Relaxed surfaces of Ag2CdSiO4 (I-4)

Miller indices refer to the conventional cell with roughly a = 5.9 Å, c = 6.4 Å. A slab's termination, or an adsorbate's site, needn't be the most stable one. Unless it was free, the lattice is the bulk crystal's, which may come from another functional.

A (100) slab (6 Ag, 3 Cd, 12 O and 3 Si atoms), relaxed in r2SCAN with the first 14 atoms held:
24
Lattice="5.8367 0 0 0 6.2445 0 0 0 22.2483" pbc="T T F"
O 0.693 0.553 6.039
O 4.938 2.859 6.066
Ag 5.781 4.79 6.175
Si 5.663 1.673 6.922
Ag 2.857 3.318 6.973
Cd 2.569 0.464 7.066
O 4.531 0.825 7.759
O 0.95 2.315 7.963
O 2.036 5.633 8.868
O 3.924 3.733 8.992
Ag 0 0 9.874
Ag 2.918 1.561 9.874
Cd 0 3.122 9.874
Si 2.918 4.683 9.874
O 1.882 3.765 10.734
O 3.898 5.564 10.855
O 4.949 2.264 11.784
O 1.401 0.812 11.964
Cd 3.363 0.41 12.656
Ag 3.034 3.263 12.717
Si 0.258 1.636 12.813
Ag 0.151 4.751 13.573
O 5.241 0.507 13.693
O 0.977 2.821 13.672

A (100) slab with H added as an adsorbate (6 Ag, 3 Cd, 1 H, 12 O and 3 Si atoms), relaxed in r2SCAN with the first 14 atoms held:
25
Lattice="5.8367 0 0 0 6.2445 0 0 0 22.2483" pbc="T T F"
O 0.693 0.553 6.039
O 4.938 2.859 6.066
Ag 5.781 4.79 6.175
Si 5.663 1.673 6.922
Ag 2.857 3.318 6.973
Cd 2.569 0.464 7.066
O 4.531 0.825 7.759
O 0.95 2.315 7.963
O 2.036 5.633 8.868
O 3.924 3.733 8.992
Ag 0 0 9.874
Ag 2.918 1.561 9.874
Cd 0 3.122 9.874
Si 2.918 4.683 9.874
O 1.907 3.751 10.768
O 3.846 5.678 10.792
O 5.478 1.885 11.673
Ag 3.515 2.967 12.585
O 2.053 1.203 12.848
Ag 1.114 4.458 12.93
Si 0.438 1.322 12.982
Cd 3.545 5.826 12.964
O 5.614 6.182 13.523
O 0.072 2.552 14.093
H 0.322 2.38 15.005

A (100) slab with H added as an adsorbate (6 Ag, 3 Cd, 1 H, 12 O and 3 Si atoms), relaxed in r2SCAN with the first 14 atoms held:
25
Lattice="5.8367 0 0 0 6.2445 0 0 0 22.2483" pbc="T T F"
O 0.693 0.553 6.039
O 4.938 2.859 6.066
Ag 5.781 4.79 6.175
Si 5.663 1.673 6.922
Ag 2.857 3.318 6.973
Cd 2.569 0.464 7.066
O 4.531 0.825 7.759
O 0.95 2.315 7.963
O 2.036 5.633 8.868
O 3.924 3.733 8.992
Ag 0 0 9.874
Ag 2.918 1.561 9.874
Cd 0 3.122 9.874
Si 2.918 4.683 9.874
O 1.892 3.784 10.779
O 3.873 5.667 10.778
O 5.408 2.012 11.755
Ag 3.45 2.998 12.541
O 2.026 1.164 12.596
Cd 3.534 5.843 12.938
Si 0.457 1.354 12.969
Ag 1.089 4.481 13.009
O 5.587 6.236 13.506
O 0.467 2.486 14.225
H 5.528 2.493 14.791

A (100) slab (6 Ag, 3 Cd, 12 O and 3 Si atoms), relaxed in r2SCAN with the first 14 atoms held:
24
Lattice="5.8367 0 0 0 6.2445 0 0 0 22.2483" pbc="T T F"
O 0.693 0.553 6.039
O 4.938 2.859 6.066
Ag 5.781 4.79 6.175
Si 5.663 1.673 6.922
Ag 2.857 3.318 6.973
Cd 2.569 0.464 7.066
O 4.531 0.825 7.759
O 0.95 2.315 7.963
O 2.036 5.633 8.868
O 3.924 3.733 8.992
Ag 0 0 9.874
Ag 2.918 1.561 9.874
Cd 0 3.122 9.874
Si 2.918 4.683 9.874
O 1.91 3.778 10.815
O 3.806 5.617 10.867
O 5.401 1.654 11.34
Ag 0.704 4.818 12.555
Ag 3.474 3.292 12.654
Cd 3.44 0.181 12.864
Si 0.219 1.648 12.869
O 1.853 1.57 12.866
O 5.458 0.263 13.539
O 5.477 3.019 13.531

A (100) slab (6 Ag, 3 Cd, 12 O and 3 Si atoms), relaxed in HSE06+D4 with the first 14 atoms held:
24
Lattice="5.8367 0 0 0 6.2445 0 0 0 22.2483" pbc="T T F"
O 0.693 0.553 6.039
O 4.938 2.859 6.066
Ag 5.781 4.79 6.175
Si 5.663 1.673 6.922
Ag 2.857 3.318 6.973
Cd 2.569 0.464 7.066
O 4.531 0.825 7.759
O 0.95 2.315 7.963
O 2.036 5.633 8.868
O 3.924 3.733 8.992
Ag 0 0 9.874
Ag 2.918 1.561 9.874
Cd 0 3.122 9.874
Si 2.918 4.683 9.874
O 1.871 3.771 10.718
O 3.905 5.541 10.858
O 4.968 2.237 11.753
O 1.439 0.822 11.961
Cd 3.399 0.416 12.626
Ag 3.031 3.27 12.671
Si 0.28 1.634 12.791
O 0.982 2.824 13.644
Ag 0.187 4.758 13.579
O 5.263 0.504 13.663

A (100) slab with H added as an adsorbate (6 Ag, 3 Cd, 1 H, 12 O and 3 Si atoms, net moment 1 μB), relaxed in HSE06+D4 with the first 14 atoms held:
25
Lattice="5.8367 0 0 0 6.2445 0 0 0 22.2483" pbc="T T F"
O 0.693 0.553 6.039
O 4.938 2.859 6.066
Ag 5.781 4.79 6.175
Si 5.663 1.673 6.922
Ag 2.857 3.318 6.973
Cd 2.569 0.464 7.066
O 4.531 0.825 7.759
O 0.95 2.315 7.963
O 2.036 5.633 8.868
O 3.924 3.733 8.992
Ag 0 0 9.874
Ag 2.918 1.561 9.874
Cd 0 3.122 9.874
Si 2.918 4.683 9.874
O 1.895 3.762 10.749
O 3.858 5.665 10.775
O 5.459 1.917 11.644
Ag 3.507 2.982 12.639
O 2.06 1.178 12.688
Si 0.466 1.334 12.908
Ag 1.078 4.485 12.886
Cd 3.566 5.827 12.941
O 5.627 6.217 13.463
O 0.181 2.547 14.054
H 0.467 2.356 14.947

A (100) slab with H added as an adsorbate (6 Ag, 3 Cd, 1 H, 12 O and 3 Si atoms, net moment 1 μB), relaxed in HSE06+D4 with the first 14 atoms held:
25
Lattice="5.8367 0 0 0 6.2445 0 0 0 22.2483" pbc="T T F"
O 0.693 0.553 6.039
O 4.938 2.859 6.066
Ag 5.781 4.79 6.175
Si 5.663 1.673 6.922
Ag 2.857 3.318 6.973
Cd 2.569 0.464 7.066
O 4.531 0.825 7.759
O 0.95 2.315 7.963
O 2.036 5.633 8.868
O 3.924 3.733 8.992
Ag 0 0 9.874
Ag 2.918 1.561 9.874
Cd 0 3.122 9.874
Si 2.918 4.683 9.874
O 1.881 3.793 10.758
O 3.88 5.656 10.765
O 5.374 2.056 11.721
O 1.992 1.146 12.47
Ag 3.406 3.012 12.568
Si 0.451 1.382 12.895
Cd 3.515 5.855 12.912
Ag 0.989 4.524 12.968
O 5.553 0.058 13.463
O 0.523 2.503 14.153
H 5.614 2.487 14.754

A (100) slab with CO added as an adsorbate (12 Ag, 1 C, 6 Cd, 25 O and 6 Si atoms), relaxed in r2SCAN with the first 28 atoms held:
50
Lattice="5.8367 6.2445 0 -5.8367 6.2445 0 0 0 22.2483" pbc="T T F"
O -5.143 6.798 6.039
O 0.693 6.798 6.039
O -0.898 2.859 6.066
O -0.898 9.104 6.066
Ag -0.056 4.79 6.175
Ag -0.056 11.034 6.175
Si -0.174 1.673 6.922
Si -0.174 7.918 6.922
Ag -2.98 3.318 6.973
Ag 2.857 3.318 6.973
Cd -3.267 6.709 7.066
Cd 2.569 6.709 7.066
O -1.305 7.069 7.759
O 4.531 7.069 7.759
O 0.95 2.315 7.963
O 0.95 8.559 7.963
O -3.801 5.633 8.868
O 2.036 5.633 8.868
O -1.913 3.733 8.992
O -1.913 9.978 8.992
Ag 0 0 9.874
Cd 0 3.122 9.874
Si -2.918 4.683 9.874
Si 2.918 4.683 9.874
Ag 0 6.245 9.874
Ag -2.918 7.806 9.874
Ag 2.918 7.806 9.874
Cd 0 9.367 9.874
O 1.882 9.999 10.725
O 1.907 3.761 10.781
O 3.893 5.592 10.829
O -1.963 5.566 10.874
O -0.956 2.231 11.714
O -0.884 8.417 11.69
O 1.332 6.929 11.962
O -4.466 7.172 12.027
Cd 3.283 6.666 12.641
Cd -2.486 6.815 12.601
Ag -2.773 3.333 12.727
Si 0.132 1.648 12.822
Si 0.236 7.848 12.762
Ag 2.663 3.626 12.858
Ag 0.125 10.961 13.467
O 5.151 6.706 13.643
O 0.996 9.039 13.575
Ag -0.126 4.785 13.662
O -0.666 6.835 13.737
O 0.658 2.857 13.765
C -2.014 10.177 14.529
O -1.904 10.108 15.659

A (100) slab (12 Ag, 6 Cd, 24 O and 6 Si atoms), relaxed in r2SCAN with the first 28 atoms held:
48
Lattice="5.8367 6.2445 0 -5.8367 6.2445 0 0 0 22.2483" pbc="T T F"
O -5.143 6.798 6.039
O 0.693 6.798 6.039
O -0.898 2.859 6.066
O -0.898 9.104 6.066
Ag -0.056 4.79 6.175
Ag -0.056 11.034 6.175
Si -0.174 1.673 6.922
Si -0.174 7.918 6.922
Ag -2.98 3.318 6.973
Ag 2.857 3.318 6.973
Cd -3.267 6.709 7.066
Cd 2.569 6.709 7.066
O -1.305 7.069 7.759
O 4.531 7.069 7.759
O 0.95 2.315 7.963
O 0.95 8.559 7.963
O -3.801 5.633 8.868
O 2.036 5.633 8.868
O -1.913 3.733 8.992
O -1.913 9.978 8.992
Ag 0 0 9.874
Cd 0 3.122 9.874
Si -2.918 4.683 9.874
Si 2.918 4.683 9.874
Ag 0 6.245 9.874
Ag -2.918 7.806 9.874
Ag 2.918 7.806 9.874
Cd 0 9.367 9.874
O 1.883 3.764 10.735
O 1.884 10.008 10.735
O -1.94 5.568 10.853
O 3.898 5.568 10.853
O -0.883 2.267 11.786
O -0.882 8.512 11.787
O -4.429 7.062 11.964
O 1.406 7.058 11.966
Ag -2.796 3.277 12.72
Ag 3.04 3.269 12.715
Cd -2.468 6.66 12.656
Cd 3.37 6.664 12.653
Si 0.264 1.639 12.813
Si 0.264 7.883 12.814
Ag 0.148 4.753 13.57
Ag 0.159 10.999 13.571
O 0.981 2.826 13.671
O -0.591 6.754 13.695
O 5.247 6.753 13.692
O 0.983 9.067 13.674

A (100) slab (12 Ag, 6 Cd, 24 O and 6 Si atoms), relaxed in HSE06+D4 with the first 28 atoms held:
48
Lattice="5.8367 6.2445 0 -5.8367 6.2445 0 0 0 22.2483" pbc="T T F"
O -5.143 6.798 6.039
O 0.693 6.798 6.039
O -0.898 2.859 6.066
O -0.898 9.104 6.066
Ag -0.056 4.79 6.175
Ag -0.056 11.034 6.175
Si -0.174 1.673 6.922
Si -0.174 7.918 6.922
Ag -2.98 3.318 6.973
Ag 2.857 3.318 6.973
Cd -3.267 6.709 7.066
Cd 2.569 6.709 7.066
O -1.305 7.069 7.759
O 4.531 7.069 7.759
O 0.95 2.315 7.963
O 0.95 8.559 7.963
O -3.801 5.633 8.868
O 2.036 5.633 8.868
O -1.913 3.733 8.992
O -1.913 9.978 8.992
Ag 0 0 9.874
Cd 0 3.122 9.874
Si -2.918 4.683 9.874
Si 2.918 4.683 9.874
Ag 0 6.245 9.874
Ag -2.918 7.806 9.874
Ag 2.918 7.806 9.874
Cd 0 9.367 9.874
O 1.872 3.771 10.718
O 1.872 10.016 10.718
O -1.932 5.54 10.858
O 3.905 5.54 10.858
O -0.867 2.235 11.753
O -0.867 8.48 11.753
O -4.396 7.066 11.963
O 1.44 7.066 11.963
Cd -2.437 6.659 12.627
Cd 3.4 6.659 12.627
Ag -2.803 3.27 12.672
Ag 3.033 3.27 12.672
Si 0.281 1.633 12.792
Si 0.281 7.877 12.792
O 0.983 2.824 13.645
Ag 0.188 4.758 13.585
O 0.983 9.069 13.645
Ag 0.188 11.003 13.585
O -0.573 6.749 13.665
O 5.264 6.749 13.665
